Relaxed structures from a DFT study of interstitial Ta in B4C (Cm)

They can include metastable forms and reference structures, such as a clean host or a free molecule. Learned potentials proposed many of the starting structures, and made any amorphous part.

A periodic cell (B252C63Ta, charge -2, net moment 1 μB), relaxed in r2SCAN with forces of up to 0.20 eV/Å left:
316
Lattice="1.4589 0 13.2618 -10.6971 -8.391 -4.4211 10.6971 -8.391 4.4211" pbc="T T T"
B -8.207 -7.475 -3.192
B -8.269 -9.304 -3.122
B -5.36 -9.768 -2.16
B -5.352 -7.014 -2.171
B -8.663 -8.343 -1.733
B -4.489 -11.189 -1.637
B -4.492 -5.595 -1.647
B -6.287 -11.184 -1.522
B -6.29 -5.599 -1.532
C -5.211 -8.389 -1.351
B -2.209 -11.195 -0.841
B -6.531 -8.384 -0.825
B -2.207 -5.597 -0.85
C -3.55 -5.608 -0.355
C -3.548 -11.189 -0.341
C -7.861 -8.377 -0.327
C -2.675 -2.834 -0.061
C -2.628 -13.983 -0.025
B -0.007 -11.182 0.01
B -4.366 -8.393 -0.012
C -2.637 -8.392 -0.027
B 0.005 -5.593 0.008
B 0.93 -15.329 0.462
B -3.494 -12.55 0.526
B 0.868 -12.614 0.533
B -7.898 -9.753 0.513
B -3.501 -9.829 0.521
B 0.867 -9.746 0.531
B -7.876 -7.008 0.527
B -3.497 -6.961 0.516
B 0.873 -7.029 0.532
B -3.515 -4.253 0.504
B 0.879 -4.157 0.532
B 0.942 -1.447 0.479
B -1.989 -1.957 1.219
B -0.542 -1.009 1.169
B -1.979 -13.083 1.347
B 2.375 -12.083 1.347
B -6.381 -10.286 1.338
B 2.377 -10.277 1.348
B -1.993 -9.29 1.341
B -1.989 -7.489 1.341
B -6.358 -6.481 1.34
B 2.382 -4.692 1.347
B -2.004 -3.733 1.333
B -0.472 -15.894 1.408
B -1.946 -14.881 1.36
B -0.57 -12.089 1.442
B -0.574 -10.274 1.438
B -4.951 -9.299 1.423
B -4.943 -7.48 1.421
B -0.566 -6.499 1.438
B 2.381 -6.494 1.351
B -0.564 -4.686 1.437
B 1.188 -15.234 2.167
B -3.424 -12.564 2.273
B 0.939 -12.599 2.295
B 5.324 -12.568 2.259
B -7.828 -9.762 2.259
B -3.432 -9.813 2.267
B 0.942 -9.758 2.279
B 5.316 -9.811 2.281
B -7.774 -6.998 2.278
B -3.428 -6.972 2.264
B 0.946 -7.009 2.281
B 5.324 -6.965 2.287
B -3.452 -4.241 2.256
B 5.331 -4.218 2.27
B 0.952 -4.149 2.288
B 0.955 -1.39 2.303
B -2.529 -13.967 2.81
B 1.816 -11.176 2.789
B -2.554 -8.39 2.784
B 6.204 -8.39 2.799
B 1.822 -5.588 2.791
B -2.582 -2.844 2.78
B 0.018 -11.188 2.907
B -4.351 -8.39 2.889
B 4.404 -8.387 2.92
B 0.026 -5.576 2.905
B 0.439 -16.439 3.003
C 1.055 -13.938 3.078
C -3.301 -11.182 3.098
C 5.43 -11.198 3.085
C -7.682 -8.383 3.088
C 1.08 -8.383 3.109
C -3.301 -5.603 3.093
C 5.459 -5.587 3.104
C 1.091 -2.802 3.095
B -9.051 -8.377 3.499
B -4.644 -11.196 3.569
B 4.091 -11.19 3.572
B -0.265 -8.388 3.576
B 8.517 -8.402 3.585
B -4.637 -5.59 3.582
B 4.116 -5.593 3.581
B -0.256 -14.398 3.737
B -0.251 -2.463 3.655
C -1.658 -13.925 4.116
C -5.983 -11.191 4.073
C 2.761 -11.178 4.088
C -1.606 -8.386 4.074
C 7.167 -8.401 4.081
C -5.971 -5.582 4.088
C 2.778 -5.6 4.081
C -1.686 -2.821 4.098
C -0.23 -15.869 4.26
B 1.926 -13.974 4.405
C 3.678 -13.981 4.39
B -2.434 -11.17 4.427
C -0.699 -11.184 4.398
B 6.292 -11.213 4.403
B -6.812 -8.392 4.405
C -5.072 -8.389 4.376
B 1.95 -8.386 4.43
C 3.684 -8.389 4.409
B -2.432 -5.595 4.422
C -0.694 -5.585 4.393
B 6.334 -5.593 4.423
B 1.948 -2.808 4.398
C 3.685 -2.796 4.395
B -1.578 -12.609 4.934
B 2.813 -12.549 4.941
B -5.927 -9.825 4.927
B 7.166 -9.777 4.914
B -1.554 -9.744 4.943
B -5.928 -6.955 4.93
B -1.553 -7.026 4.938
B -1.568 -4.154 4.933
B 2.827 -4.235 4.941
B 2.82 -9.822 4.955
B 2.83 -6.954 4.954
B 7.22 -7.031 4.951
B -4.416 -9.285 5.746
B -4.417 -7.491 5.747
B -0.168 -1.018 5.727
B 0.029 -15.891 5.814
B 4.326 -13.081 5.758
B -0.053 -12.083 5.76
B 5.736 -12.113 5.835
B -0.047 -10.282 5.764
B 5.727 -10.305 5.829
B -7.369 -9.301 5.835
B 4.332 -9.289 5.774
B -7.37 -7.48 5.836
B 4.344 -7.49 5.779
B -2.997 -6.508 5.849
B -0.045 -6.493 5.76
B -0.049 -4.693 5.752
B 1.382 -3.723 5.844
B 4.332 -3.697 5.762
B 1.328 -1.922 5.841
B 1.408 -14.875 5.939
B 1.377 -13.071 5.861
B -3.004 -12.074 5.862
B -2.997 -10.262 5.854
B 1.378 -9.293 5.861
B 1.382 -7.478 5.859
B 5.761 -6.497 5.852
B -3.007 -4.692 5.862
B 5.758 -4.682 5.853
B -1.486 -12.601 6.687
B 2.904 -12.55 6.694
B -5.845 -9.811 6.672
B -1.481 -9.757 6.692
B 2.898 -9.803 6.704
B 7.225 -9.806 6.652
B -5.848 -6.97 6.674
B -1.479 -7.018 6.686
B 2.905 -6.969 6.704
B 7.267 -6.997 6.692
B -1.484 -4.18 6.692
B 2.896 -4.222 6.69
B 3.793 -13.967 7.21
B -0.611 -11.181 7.206
B -4.971 -8.39 7.188
B 3.794 -8.389 7.234
B -0.605 -5.597 7.2
B 3.76 -2.794 7.205
B 2.005 -13.96 7.338
B -2.401 -11.181 7.322
B 6.319 -11.204 7.315
B -6.757 -8.394 7.285
B 1.982 -8.386 7.33
B -2.396 -5.596 7.315
B 6.35 -5.596 7.327
B 1.964 -2.803 7.315
C 7.309 -8.414 7.433
C -1.356 -13.973 7.518
C -5.706 -11.171 7.512
C 3.023 -11.179 7.524
C -1.337 -8.385 7.518
C -5.717 -5.61 7.514
C 3.028 -5.593 7.525
Ta 9.393 -9.073 7.649
C -1.373 -2.851 7.568
B 1.675 -11.189 7.984
B -2.684 -8.396 7.971
B 1.681 -5.588 7.986
B 6.122 -8.422 8.226
C 0.34 -11.182 8.498
C -4.021 -8.392 8.481
C 4.708 -8.39 8.548
C 0.343 -5.595 8.496
B -0.487 -13.98 8.827
C 1.256 -13.977 8.811
B -4.839 -11.191 8.832
C -3.113 -11.19 8.813
C 5.603 -11.187 8.838
B -9.165 -8.378 8.772
C -7.441 -8.387 8.755
B -0.477 -8.387 8.84
C 1.255 -8.388 8.822
B -4.827 -5.587 8.819
C -3.103 -5.582 8.803
C 5.62 -5.593 8.832
C 1.244 -2.801 8.811
B 3.875 -11.185 8.856
B 3.889 -5.592 8.852
B -0.487 -2.809 8.851
B 7.846 -8.434 9.028
B 0.385 -15.422 9.34
B -3.95 -7.022 9.338
B 9.008 -6.961 9.299
B -3.974 -12.629 9.361
B 4.753 -12.619 9.377
B 0.386 -12.546 9.357
B -3.973 -9.753 9.354
B 0.388 -9.825 9.365
B 4.725 -9.75 9.404
B 0.395 -6.952 9.363
B 4.747 -7.027 9.396
B 0.39 -4.237 9.365
B 4.761 -4.155 9.369
B -3.979 -4.147 9.358
B 0.386 -1.36 9.351
B 8.866 -9.931 9.536
B 1.898 -14.883 10.169
B 1.888 -13.085 10.175
B -2.47 -12.089 10.179
B 6.25 -12.092 10.212
B -2.469 -10.29 10.178
B 1.888 -9.29 10.191
B 1.897 -7.487 10.192
B -5.375 -6.497 10.223
B -2.46 -6.485 10.17
B 6.244 -6.463 10.238
B -2.469 -4.688 10.175
B 6.264 -4.677 10.201
B 1.895 -3.694 10.179
B 1.898 -1.896 10.174
B -1.055 -14.891 10.264
B -1.052 -13.076 10.267
B 3.299 -12.105 10.28
B -5.411 -10.288 10.254
B 3.288 -10.291 10.292
B 6.191 -10.308 10.273
B -1.054 -9.296 10.269
B -1.048 -7.478 10.269
B 3.31 -6.49 10.289
B 3.313 -4.675 10.278
B -1.048 -3.709 10.278
B -1.055 -1.889 10.273
B 7.625 -7.452 10.364
B 7.539 -9.332 10.463
B 0.462 -15.399 11.09
B 0.459 -12.559 11.106
B 4.809 -12.622 11.127
B 0.455 -9.811 11.115
B 0.461 -6.966 11.114
B 4.816 -7.005 11.14
B 9.188 -6.973 11.102
B 0.466 -4.221 11.113
B 4.826 -4.159 11.121
B 0.463 -1.372 11.105
B 9.134 -9.854 11.183
B 4.777 -9.776 11.153
B 1.337 -13.977 11.615
B 1.329 -8.388 11.634
B 10.06 -8.414 11.59
B 1.341 -2.798 11.626
B -0.455 -13.983 11.737
B 5.653 -11.205 11.672
B -0.463 -8.389 11.741
B 5.687 -5.576 11.656
B -0.462 -2.805 11.732
B 3.874 -11.202 11.764
B 8.244 -8.389 11.795
B 3.9 -5.581 11.759
C 0.59 -11.186 11.939
C 0.596 -5.593 11.944
C 4.944 -8.386 11.967
B 3.636 -13.973 12.406
B 7.973 -11.154 12.407
B 3.606 -8.384 12.445
B 7.995 -5.623 12.381
B 3.648 -2.813 12.396
C 2.293 -13.954 12.89
C 6.634 -11.177 12.932
C 2.264 -8.387 12.929
C 11.021 -8.4 12.897
C 6.662 -5.596 12.926
C 2.313 -2.824 12.893
C 3.176 -11.184 13.247
C 3.19 -5.593 13.246
B 5.826 -8.384 13.281
C 7.561 -8.379 13.272
B 6.694 -9.821 13.8
B 6.702 -6.95 13.801
B 8.211 -9.292 14.615
B 8.215 -7.487 14.617
B 5.272 -13.079 14.679
B 5.258 -9.29 14.71
B 5.263 -7.477 14.711
B 5.276 -3.708 14.686
C 11.307 -8.373 16.33

A periodic cell (B252C63Ta, net moment 1 μB), relaxed in r2SCAN:
316
Lattice="1.4589 0 13.2618 -10.6971 -8.391 -4.4211 10.6971 -8.391 4.4211" pbc="T T T"
B -8.308 -9.297 -3.074
B -8.325 -7.5 -3.059
B -5.378 -9.771 -2.149
B -5.384 -7.02 -2.142
B -4.506 -11.198 -1.629
B -8.88 -8.392 -1.608
B -4.507 -5.599 -1.627
B -6.3 -11.192 -1.525
B -6.305 -5.596 -1.508
C -5.246 -8.399 -1.32
B -2.217 -5.614 -0.87
B -2.216 -11.185 -0.842
B -6.582 -8.383 -0.836
C -3.557 -11.195 -0.341
C -7.926 -8.385 -0.333
C -3.549 -5.601 -0.343
C -2.643 -13.997 -0.023
B -0.01 -11.201 0.016
B -4.371 -8.395 0
C -2.648 -8.415 -0.022
C -2.655 -2.803 -0.036
B -0.01 -0.014 0.01
B 0.925 -7.062 0.437
B 0.85 -15.359 0.543
B -3.491 -12.557 0.519
B 0.864 -12.632 0.542
B -3.508 -9.837 0.527
B 0.858 -9.764 0.545
B -7.869 -9.734 0.534
B -7.878 -7.024 0.537
B -3.493 -6.964 0.525
B -3.517 -4.242 0.516
B 0.873 -4.183 0.484
B 0.869 -1.452 0.526
B -1.992 -13.098 1.347
B -6.348 -10.263 1.339
B -1.982 -7.526 1.327
B -0.538 -6.569 1.3
B 2.433 -6.511 1.263
B 2.405 -4.716 1.308
B -2.011 -3.72 1.334
B -2.029 -1.918 1.32
B -2.007 -14.897 1.354
B -0.577 -12.108 1.446
B 2.37 -12.086 1.359
B -0.583 -10.293 1.447
B 2.358 -10.281 1.367
B -4.939 -9.288 1.427
B -1.998 -9.314 1.351
B -4.938 -7.48 1.433
B -6.364 -6.492 1.35
B -0.575 -4.734 1.374
B -0.59 -15.893 1.46
B -0.591 -0.944 1.458
B 1.059 -7.102 2.157
B 0.978 -4.203 2.208
B 0.943 -15.358 2.287
B -3.426 -12.569 2.269
B 0.936 -12.61 2.287
B 5.313 -12.566 2.278
B -3.435 -9.82 2.276
B 5.315 -9.818 2.266
B -7.771 -9.735 2.286
B 0.899 -9.746 2.314
B -7.799 -7.006 2.285
B -3.414 -6.977 2.273
B 5.319 -6.973 2.264
B -3.448 -4.227 2.268
B 5.313 -4.228 2.272
B 0.947 -1.438 2.291
B 0.047 -5.81 2.711
B 1.864 -5.647 2.722
B -2.566 -13.99 2.795
B 1.802 -11.182 2.803
B -2.542 -8.414 2.806
B 6.186 -8.394 2.783
B -2.601 -2.778 2.76
B 0.008 -11.186 2.92
B -4.348 -8.389 2.904
B 4.391 -8.395 2.894
C 1.067 -13.993 3.115
C -3.294 -11.201 3.095
C 5.438 -11.189 3.097
C -7.668 -8.374 3.111
C 0.99 -8.367 3.097
C -3.293 -5.595 3.089
C 5.44 -5.601 3.099
C 1.058 -2.854 3.104
B -0.378 -2.347 3.215
B -0.278 -13.954 3.589
B -4.622 -11.186 3.599
B 4.093 -11.188 3.574
B -9.013 -8.38 3.589
B 8.468 -8.388 3.558
B -4.616 -5.598 3.631
B 4.099 -5.616 3.584
B -0.336 -7.903 3.71
C -1.615 -2.651 4.014
C -1.618 -13.984 4.085
C -5.959 -11.176 4.098
C 2.76 -11.194 4.087
C -1.661 -8.484 4.127
C 7.134 -8.391 4.073
C -0.561 -6.315 4.135
C -5.977 -5.589 4.095
C 2.751 -5.6 4.079
B 1.941 -13.986 4.434
C 3.673 -13.985 4.405
B -2.441 -11.214 4.431
C -0.706 -11.204 4.41
B 6.308 -11.19 4.412
B -6.804 -8.384 4.434
C -5.074 -8.385 4.405
B 1.908 -8.395 4.396
C 3.661 -8.394 4.383
B -2.354 -5.561 4.375
B 6.321 -5.598 4.416
Ta -0.067 -4.315 4.42
B 1.953 -2.781 4.438
C 3.685 -2.798 4.39
B -1.567 -9.798 4.937
B 2.807 -9.825 4.937
B 7.172 -9.747 4.929
B 2.809 -6.977 4.946
B 7.185 -7.035 4.944
B -1.568 -12.632 4.956
B 2.81 -12.547 4.953
B -5.929 -9.819 4.955
B -1.749 -7.149 4.957
B -5.942 -6.949 4.959
B 2.878 -4.228 4.963
B -1.954 -3.959 4.984
B 0.048 -6.471 5.711
B -0.051 -15.863 5.784
B 4.321 -13.083 5.768
B -0.058 -12.1 5.775
B 5.739 -12.098 5.848
B -0.057 -10.303 5.769
B 5.733 -10.275 5.844
B -4.42 -9.287 5.774
B 1.368 -9.317 5.848
B 4.315 -9.285 5.755
B -4.435 -7.477 5.776
B 4.315 -7.485 5.765
B 5.741 -6.501 5.848
B 5.771 -4.682 5.842
B 4.386 -3.666 5.756
B -0.051 -0.883 5.789
B 1.377 -14.89 5.869
B 1.369 -13.079 5.866
B -3.016 -12.114 5.859
B -3.007 -10.3 5.862
B -7.379 -9.3 5.862
B -7.383 -7.484 5.866
B 1.382 -7.524 5.874
B -3.035 -6.461 5.858
B -3.11 -4.656 5.902
B 1.398 -1.854 5.884
B 1.511 -3.654 5.998
B 0.376 -4.851 6.356
B -1.363 -4.143 6.645
B -1.497 -12.621 6.703
B 2.889 -12.56 6.702
B -5.86 -9.811 6.699
B -1.492 -9.778 6.695
B 2.885 -9.81 6.69
B 7.242 -9.755 6.679
B -5.873 -6.966 6.709
B -1.475 -7.006 6.684
B 7.249 -7.016 6.695
B 2.882 -6.949 6.699
B 3.026 -4.214 6.708
B 3.776 -13.979 7.22
B -0.621 -11.2 7.218
B -4.987 -8.387 7.221
B 3.757 -8.383 7.207
B 3.827 -2.769 7.214
B 1.974 -13.982 7.337
B -2.416 -11.198 7.329
B 6.315 -11.189 7.32
B -6.787 -8.398 7.333
B 1.966 -8.393 7.331
B -2.449 -5.577 7.329
B 6.328 -5.593 7.319
B 10.712 -8.369 7.369
B -0.717 -5.61 7.415
B 2.046 -2.744 7.369
C -1.357 -13.989 7.538
C -5.734 -11.192 7.514
C 3.011 -11.184 7.521
C -1.358 -8.394 7.516
C 7.384 -8.391 7.521
C -5.755 -5.59 7.532
C 2.918 -5.562 7.508
C -1.342 -2.784 7.515
B 1.394 -5.446 7.638
B 1.665 -11.18 7.991
B -2.7 -8.373 7.982
B 6.038 -8.385 8.001
C 0.33 -11.203 8.507
C -4.037 -8.39 8.508
C 4.701 -8.391 8.502
C 0.287 -5.659 8.633
C 1.247 -13.99 8.83
B -4.865 -11.193 8.836
C -3.135 -11.195 8.818
B 3.869 -11.185 8.847
C 5.598 -11.183 8.824
C -7.519 -8.412 8.833
B -0.497 -8.407 8.849
C 1.237 -8.401 8.826
C 9.995 -8.352 8.848
C -3.154 -5.591 8.821
B 3.788 -5.597 8.823
C 5.582 -5.592 8.797
B -0.478 -2.798 8.843
C 1.268 -2.799 8.833
B -0.486 -13.992 8.852
B 8.242 -8.358 8.851
B -4.884 -5.594 8.853
B 4.735 -7.017 9.348
B 0.388 -15.426 9.376
B -3.993 -12.632 9.36
B 0.382 -12.555 9.375
B 4.733 -12.622 9.379
B -3.99 -9.754 9.363
B 0.375 -9.841 9.368
B 9.13 -9.754 9.374
B 4.742 -9.748 9.369
B -4.001 -7.031 9.372
B 0.382 -6.985 9.412
B 9.128 -6.933 9.379
B 0.378 -4.26 9.379
B -4.004 -4.162 9.372
B 4.74 -4.17 9.35
B 0.392 -1.364 9.371
B 1.893 -14.89 10.198
B 1.885 -13.088 10.198
B -2.488 -12.1 10.188
B 6.207 -12.08 10.217
B -2.486 -10.301 10.186
B 6.249 -10.281 10.191
B 1.879 -9.305 10.184
B 1.885 -7.513 10.196
B -2.486 -6.503 10.191
B 6.251 -6.487 10.171
B -2.49 -4.697 10.188
B 6.255 -4.701 10.174
B 1.889 -3.698 10.191
B 1.895 -1.897 10.2
B -1.058 -14.904 10.281
B -1.062 -13.087 10.282
B 3.294 -12.091 10.285
B -5.433 -10.288 10.272
B 3.298 -10.279 10.281
B -1.067 -9.323 10.28
B 7.68 -9.285 10.285
B -1.07 -7.514 10.291
B 7.68 -7.466 10.28
B -5.444 -6.507 10.286
B 3.294 -6.51 10.268
B 3.3 -4.685 10.267
B -1.065 -3.7 10.272
B -1.058 -1.887 10.274
B 0.457 -15.415 11.125
B 0.451 -12.572 11.126
B 4.794 -12.601 11.133
B 0.449 -9.837 11.119
B 4.819 -9.761 11.118
B 9.207 -9.8 11.126
B 0.445 -7.006 11.13
B 4.826 -7.015 11.096
B 9.203 -6.958 11.127
B 0.451 -4.221 11.11
B 4.827 -4.175 11.097
B 0.454 -1.379 11.122
B 1.328 -13.994 11.644
B 5.684 -11.181 11.648
B 1.324 -8.422 11.633
B 10.082 -8.38 11.646
B 5.7 -5.596 11.618
B 1.325 -2.8 11.635
B 3.915 -5.591 11.713
B -0.47 -2.801 11.741
B -0.466 -13.995 11.751
B 3.89 -11.182 11.762
B -0.471 -8.42 11.756
B 8.285 -8.386 11.751
C 4.977 -8.381 11.93
C 0.583 -5.605 11.912
C 0.586 -11.206 11.953
B 3.603 -13.985 12.432
B 8 -11.234 12.392
B 3.629 -8.434 12.378
B 7.991 -5.585 12.412
B 3.617 -2.808 12.39
C 2.266 -14.004 12.945
C 6.662 -11.197 12.919
C 2.297 -8.44 12.892
C 11.039 -8.392 12.929
C 6.65 -5.597 12.91
C 2.282 -2.803 12.924
B 5.844 -8.399 13.249
C 7.573 -8.398 13.236
B 1.474 -5.619 13.197
C 3.21 -5.606 13.186
C 3.176 -11.194 13.256
B 6.71 -9.838 13.78
B 6.719 -6.961 13.773
B 8.215 -9.295 14.603
B 8.218 -7.496 14.605
B 5.249 -13.077 14.708
B 5.258 -9.306 14.686
B 5.287 -7.492 14.666
B 5.265 -3.71 14.685
C 11.282 -8.401 16.379

A periodic cell (B252C63Ta, charge -1), relaxed in r2SCAN:
316
Lattice="1.4589 0 13.2618 -10.6971 -8.391 -4.4211 10.6971 -8.391 4.4211" pbc="T T T"
B -8.209 -7.476 -3.197
B -8.263 -9.299 -3.115
B -5.36 -9.771 -2.158
B -5.353 -7.016 -2.171
B -8.673 -8.348 -1.73
B -4.489 -11.192 -1.635
B -4.493 -5.596 -1.648
B -6.288 -11.188 -1.521
B -6.291 -5.601 -1.534
C -5.212 -8.391 -1.351
B -2.207 -5.603 -0.853
B -2.208 -11.194 -0.841
B -6.53 -8.387 -0.822
C -3.55 -5.605 -0.356
C -3.547 -11.194 -0.338
C -7.865 -8.38 -0.334
C -2.666 -2.815 -0.052
C -2.632 -13.989 -0.018
B -0.008 -11.184 0.007
B -4.365 -8.394 -0.014
C -2.637 -8.393 -0.027
B 0.005 -5.595 0.006
B 0.936 -15.325 0.457
B -3.496 -12.553 0.53
B 0.869 -12.614 0.529
B -7.896 -9.755 0.513
B -3.501 -9.831 0.521
B 0.867 -9.747 0.528
B -7.88 -7.012 0.522
B -3.498 -6.96 0.515
B 0.874 -7.03 0.529
B -3.513 -4.253 0.504
B 0.88 -4.16 0.53
B 0.95 -1.451 0.467
B -1.992 -1.963 1.227
B -0.498 -0.994 1.173
B 2.375 -12.085 1.343
B -6.379 -10.289 1.337
B 2.378 -10.28 1.344
B -1.992 -9.291 1.34
B -1.99 -7.49 1.34
B -6.363 -6.487 1.336
B 2.381 -6.495 1.349
B 2.383 -4.694 1.346
B -2.006 -3.743 1.341
B -0.472 -15.888 1.392
B -1.951 -14.889 1.366
B -1.98 -13.088 1.353
B -0.569 -12.093 1.44
B -0.574 -10.277 1.436
B -4.95 -9.301 1.421
B -4.945 -7.483 1.419
B -0.566 -6.502 1.436
B -0.563 -4.69 1.436
B 1.179 -15.239 2.16
B -3.423 -12.565 2.277
B 0.939 -12.602 2.29
B 5.323 -12.569 2.258
B -7.823 -9.764 2.261
B -3.431 -9.815 2.267
B 0.942 -9.761 2.275
B 5.317 -9.813 2.279
B -7.784 -7.002 2.274
B -3.43 -6.975 2.263
B 0.946 -7.011 2.279
B 5.323 -6.966 2.287
B -3.456 -4.249 2.253
B 0.952 -4.152 2.285
B 5.331 -4.221 2.272
B 0.972 -1.4 2.3
B -2.528 -13.969 2.821
B 1.816 -11.18 2.785
B -2.554 -8.392 2.784
B 6.201 -8.391 2.799
B 1.822 -5.59 2.79
B -2.595 -2.859 2.789
B 0.019 -11.191 2.905
B -4.351 -8.393 2.888
B 4.403 -8.39 2.917
B 0.026 -5.58 2.905
B 0.418 -16.451 2.994
C 1.053 -13.944 3.069
C -3.3 -11.183 3.098
C 5.433 -11.198 3.084
C -7.679 -8.385 3.088
C 1.077 -8.386 3.104
C -3.305 -5.606 3.094
C 5.46 -5.591 3.108
C 1.086 -2.804 3.099
B -9.037 -8.384 3.524
B -4.643 -11.193 3.569
B 4.091 -11.192 3.567
B -0.268 -8.391 3.572
B 8.504 -8.384 3.561
B -4.642 -5.602 3.583
B 4.115 -5.593 3.579
B -0.275 -2.522 3.635
B -0.257 -14.395 3.724
C -1.647 -13.916 4.122
C -5.983 -11.193 4.074
C 2.761 -11.18 4.083
C -1.607 -8.387 4.074
C 7.164 -8.399 4.085
C -5.977 -5.585 4.084
C 2.776 -5.6 4.079
C -1.698 -2.837 4.103
C -0.234 -15.885 4.236
B 1.923 -13.976 4.4
C 3.674 -13.984 4.386
B -2.434 -11.168 4.427
C -0.699 -11.182 4.398
B 6.29 -11.21 4.403
B -6.807 -8.393 4.404
C -5.07 -8.391 4.376
B 1.944 -8.388 4.424
C 3.678 -8.391 4.404
B -2.436 -5.602 4.423
C -0.696 -5.59 4.394
B 6.331 -5.597 4.428
B 1.948 -2.811 4.403
C 3.683 -2.799 4.394
B -1.573 -12.6 4.935
B 2.81 -12.55 4.935
B -5.925 -9.827 4.927
B 2.812 -9.826 4.949
B 7.154 -9.77 4.921
B -1.555 -9.744 4.943
B -5.927 -6.957 4.93
B -1.554 -7.03 4.938
B 2.824 -6.954 4.948
B -1.573 -4.168 4.939
B 2.827 -4.238 4.941
B 7.214 -7.035 4.96
B -4.414 -9.287 5.744
B -4.415 -7.494 5.745
B -0.15 -1.02 5.743
B 0.014 -15.891 5.802
B 4.322 -13.086 5.751
B -0.052 -12.082 5.76
B 5.732 -12.113 5.833
B -0.05 -10.283 5.763
B 5.716 -10.307 5.828
B -7.367 -9.304 5.835
B 4.318 -9.291 5.767
B -7.369 -7.482 5.837
B 4.333 -7.492 5.774
B -0.048 -6.494 5.759
B -0.05 -4.695 5.753
B 1.382 -3.724 5.845
B 4.331 -3.7 5.763
B 1.338 -1.923 5.844
B 1.398 -14.872 5.923
B 1.376 -13.07 5.856
B -3.002 -12.075 5.86
B -2.997 -10.264 5.854
B 1.371 -9.295 5.856
B 1.376 -7.478 5.854
B -2.998 -6.513 5.851
B 5.756 -6.502 5.859
B -3.009 -4.698 5.863
B 5.757 -4.686 5.859
B -1.485 -12.601 6.688
B 2.901 -12.553 6.689
B -5.842 -9.815 6.67
B -1.481 -9.758 6.692
B 2.886 -9.809 6.698
B 7.204 -9.806 6.67
B -5.845 -6.972 6.672
B -1.48 -7.021 6.688
B 2.894 -6.967 6.698
B 7.263 -6.999 6.711
B -1.486 -4.183 6.694
B 2.896 -4.225 6.69
B 3.787 -13.971 7.206
B -0.611 -11.182 7.206
B -4.967 -8.392 7.187
B 3.762 -8.391 7.221
B -0.606 -5.599 7.201
B 3.763 -2.797 7.205
B 1.999 -13.963 7.334
B -2.401 -11.182 7.323
B 6.311 -11.212 7.314
B -6.749 -8.398 7.282
B 1.967 -8.388 7.325
B -2.397 -5.6 7.316
B 6.35 -5.593 7.332
B 1.966 -2.806 7.317
C -1.358 -13.973 7.522
C -5.701 -11.177 7.509
C 3.019 -11.182 7.52
C -1.338 -8.386 7.518
C 7.312 -8.415 7.51
C -5.713 -5.609 7.51
C 3.024 -5.595 7.525
Ta 9.358 -9.133 7.582
C -1.374 -2.849 7.568
B 1.671 -11.191 7.985
B -2.685 -8.399 7.973
B 1.678 -5.59 7.989
B 6.016 -8.426 8.076
C 0.337 -11.184 8.5
C -4.022 -8.395 8.482
C 4.673 -8.389 8.54
C 0.34 -5.595 8.497
B -0.488 -13.982 8.832
C 1.252 -13.981 8.81
B -4.838 -11.192 8.833
C -3.113 -11.191 8.814
C 5.603 -11.191 8.831
B -9.152 -8.37 8.765
C -7.433 -8.392 8.752
B -0.48 -8.387 8.84
C 1.251 -8.389 8.82
B -4.828 -5.588 8.818
C -3.104 -5.586 8.803
B 3.888 -5.591 8.849
C 5.623 -5.596 8.83
C 1.243 -2.802 8.811
B 3.873 -11.19 8.85
B -0.487 -2.81 8.853
B 7.967 -8.43 9.048
B 0.384 -15.422 9.345
B -3.952 -7.024 9.338
B 9.042 -6.933 9.32
B -3.976 -12.63 9.362
B 4.752 -12.623 9.374
B 0.383 -12.547 9.359
B -3.973 -9.754 9.356
B 0.387 -9.825 9.365
B 4.732 -9.759 9.394
B 0.393 -6.953 9.364
B 4.75 -7.022 9.39
B 0.388 -4.238 9.367
B 4.763 -4.157 9.367
B -3.98 -4.15 9.357
B 0.387 -1.361 9.352
B 8.908 -9.939 9.536
B 1.898 -14.885 10.171
B 1.887 -13.086 10.173
B -2.471 -12.091 10.181
B 6.254 -12.094 10.205
B -2.469 -10.291 10.18
B 1.889 -9.29 10.188
B 1.897 -7.488 10.19
B -5.377 -6.498 10.223
B -2.461 -6.487 10.17
B 6.251 -6.475 10.224
B -2.469 -4.689 10.174
B 6.27 -4.683 10.197
B 1.895 -3.697 10.178
B 1.901 -1.898 10.173
B -1.056 -14.893 10.269
B -1.054 -13.078 10.272
B 3.3 -12.105 10.277
B -5.409 -10.292 10.257
B 3.291 -10.29 10.287
B 6.205 -10.302 10.256
B -1.054 -9.297 10.271
B -1.049 -7.479 10.271
B 3.311 -6.493 10.287
B 3.316 -4.677 10.277
B -1.049 -3.708 10.282
B -1.053 -1.887 10.276
B 7.638 -7.467 10.36
B 7.567 -9.325 10.456
B 0.461 -15.399 11.095
B 0.459 -12.559 11.107
B 4.814 -12.62 11.122
B 0.457 -9.812 11.114
B 4.786 -9.775 11.144
B 0.462 -6.967 11.114
B 4.82 -7.01 11.135
B 9.2 -6.97 11.113
B 0.466 -4.222 11.115
B 4.833 -4.165 11.117
B 0.467 -1.374 11.104
B 9.148 -9.856 11.185
B 1.338 -13.977 11.616
B 1.331 -8.389 11.633
B 10.069 -8.415 11.597
B 5.695 -5.584 11.65
B 1.344 -2.8 11.624
B -0.455 -13.984 11.743
B 5.662 -11.201 11.661
B -0.461 -8.39 11.742
B -0.457 -2.801 11.735
B 3.879 -11.2 11.758
B 8.258 -8.387 11.801
B 3.905 -5.585 11.756
C 0.59 -11.186 11.938
C 0.597 -5.594 11.943
C 4.949 -8.389 11.96
B 3.641 -13.966 12.399
B 7.974 -11.173 12.419
B 3.61 -8.387 12.44
B 7.994 -5.61 12.394
B 3.653 -2.823 12.388
C 2.299 -13.955 12.887
C 6.633 -11.178 12.929
C 2.268 -8.388 12.927
C 11.028 -8.398 12.9
C 6.66 -5.597 12.927
C 2.318 -2.826 12.89
C 3.177 -11.184 13.243
C 3.192 -5.595 13.244
B 5.828 -8.385 13.278
C 7.565 -8.379 13.273
B 6.695 -9.822 13.797
B 6.704 -6.95 13.8
B 8.212 -9.293 14.615
B 8.215 -7.488 14.619
B 5.271 -13.079 14.677
B 5.258 -9.292 14.706
B 5.263 -7.478 14.71
B 5.275 -3.711 14.687
C 11.305 -8.38 16.337
